Relaxed structures: Pbca PdS2(001) on Cmc21 Ca3Ti2O7(100)

1 cell of PdS2(001) on 1 of Ca3Ti2O7(100), with [100] along [010]; the film is strained by −1.5% and −2.2% in the plane and +3.8% along its normal. The learned potential PET-MAD placed the film on the substrate, for up to three pairs of terminations. DFT then relaxed up to 6 Å on each side of the interface, with the rest of the substrate held and the rest of the film rigid, and the same atoms of each slab alone.

The interface (12 Ca, 28 O, 12 Pd, 24 S and 8 Ti atoms), relaxed in r2SCAN+rVV10:
84
Lattice="5.3996 0 0 0 5.4357 0 0 0 53.76" pbc="T T F"
O 3.705 0.065 6.521
O 1.698 2.784 6.521
Ca 1.457 0.459 6.732
Ca 3.951 3.181 6.733
O 5.151 1.801 8.144
O 0.252 4.52 8.145
Ti 4.054 0.261 8.377
Ti 1.35 2.978 8.375
O 2.455 1.294 8.678
O 2.946 4.013 8.678
Ca 1.363 0.009 10.34
O 4.432 0.291 10.324
Ca 4.04 2.73 10.34
O 0.969 3.008 10.325
O 2.491 1.343 11.949
O 2.909 4.061 11.949
Ti 4.052 0.228 12.244
Ti 1.348 2.946 12.244
O 5.189 1.768 12.481
O 0.211 4.486 12.481
Ca 1.393 0.407 13.956
Ca 4.006 3.125 13.956
O 3.713 0.103 14.15
O 1.687 2.821 14.15
O 1.013 0.103 16.183
O 4.387 2.821 16.183
Ca 4.093 0.407 16.377
Ca 1.306 3.125 16.377
O 2.489 1.768 17.851
O 2.911 4.486 17.851
Ti 1.352 0.228 18.089
Ti 4.048 2.946 18.089
O 5.191 1.343 18.384
O 0.209 4.061 18.384
Ca 4.068 0.004 19.999
O 1.735 0.289 20.014
Ca 1.331 2.721 19.999
O 3.665 3.007 20.014
O 5.165 1.311 21.65
O 0.235 4.029 21.651
Ti 1.356 0.265 21.959
Ti 4.045 2.983 21.959
O 2.451 1.81 22.187
O 2.949 4.528 22.186
Ca 4.151 0.464 23.599
Ca 1.25 3.181 23.602
O 1.008 0.068 23.824
O 4.393 2.786 23.824
S 1.935 2.33 26.383
S 3.513 5.047 26.385
Pd 1.358 0.196 27.003
Pd 4.091 2.913 27.002
S 4.626 0.795 27.695
S 0.822 3.514 27.696
S 1.929 0.775 30.262
S 3.526 3.492 30.263
Pd 4.077 0.188 30.926
Pd 1.378 2.906 30.927
S 4.628 2.319 31.585
S 0.828 5.04 31.585
S 1.925 2.319 34.178
S 3.527 5.036 34.176
Pd 1.377 0.187 34.837
Pd 4.077 2.906 34.837
S 4.626 0.773 35.496
S 0.827 3.49 35.498
S 1.928 0.776 38.1
S 3.528 3.492 38.1
Pd 4.076 0.186 38.761
Pd 1.378 2.907 38.761
S 4.628 2.319 39.417
S 0.828 5.04 39.417
S 1.925 2.319 42.009
S 3.527 5.036 42.008
Pd 1.377 0.187 42.669
Pd 4.077 2.906 42.669
S 4.629 0.771 43.319
S 0.824 3.488 43.322
S 1.935 0.779 45.9
S 3.526 3.497 45.896
Pd 4.087 0.195 46.533
Pd 1.374 2.913 46.532
S 4.626 2.325 47.213
S 0.835 5.042 47.215

The strained slab of Pbca PdS2(001) alone (12 Pd and 24 S atoms), relaxed in r2SCAN+rVV10:
36
Lattice="5.3996 0 0 0 5.4357 0 0 0 34.56" pbc="T T F"
S 1.933 2.289 6.864
S 3.532 5.007 6.864
Pd 1.395 0.164 7.561
Pd 4.07 2.882 7.562
S 4.633 0.745 8.193
S 0.832 3.463 8.193
S 1.932 0.76 10.742
S 3.527 3.477 10.742
Pd 4.081 0.173 11.402
Pd 1.379 2.892 11.402
S 4.63 2.304 12.063
S 0.83 5.024 12.062
S 1.928 2.303 14.655
S 3.529 5.021 14.653
Pd 1.379 0.172 15.315
Pd 4.079 2.891 15.314
S 4.628 0.758 15.973
S 0.829 3.475 15.976
S 1.93 0.761 18.578
S 3.53 3.477 18.578
Pd 4.078 0.171 19.238
Pd 1.38 2.892 19.238
S 4.63 2.304 19.895
S 0.83 5.024 19.894
S 1.928 2.303 22.487
S 3.529 5.021 22.485
Pd 1.379 0.172 23.147
Pd 4.079 2.891 23.146
S 4.631 0.756 23.796
S 0.826 3.473 23.799
S 1.937 0.764 26.377
S 3.529 3.482 26.373
Pd 4.089 0.18 27.011
Pd 1.376 2.898 27.009
S 4.628 2.31 27.69
S 0.838 5.027 27.692
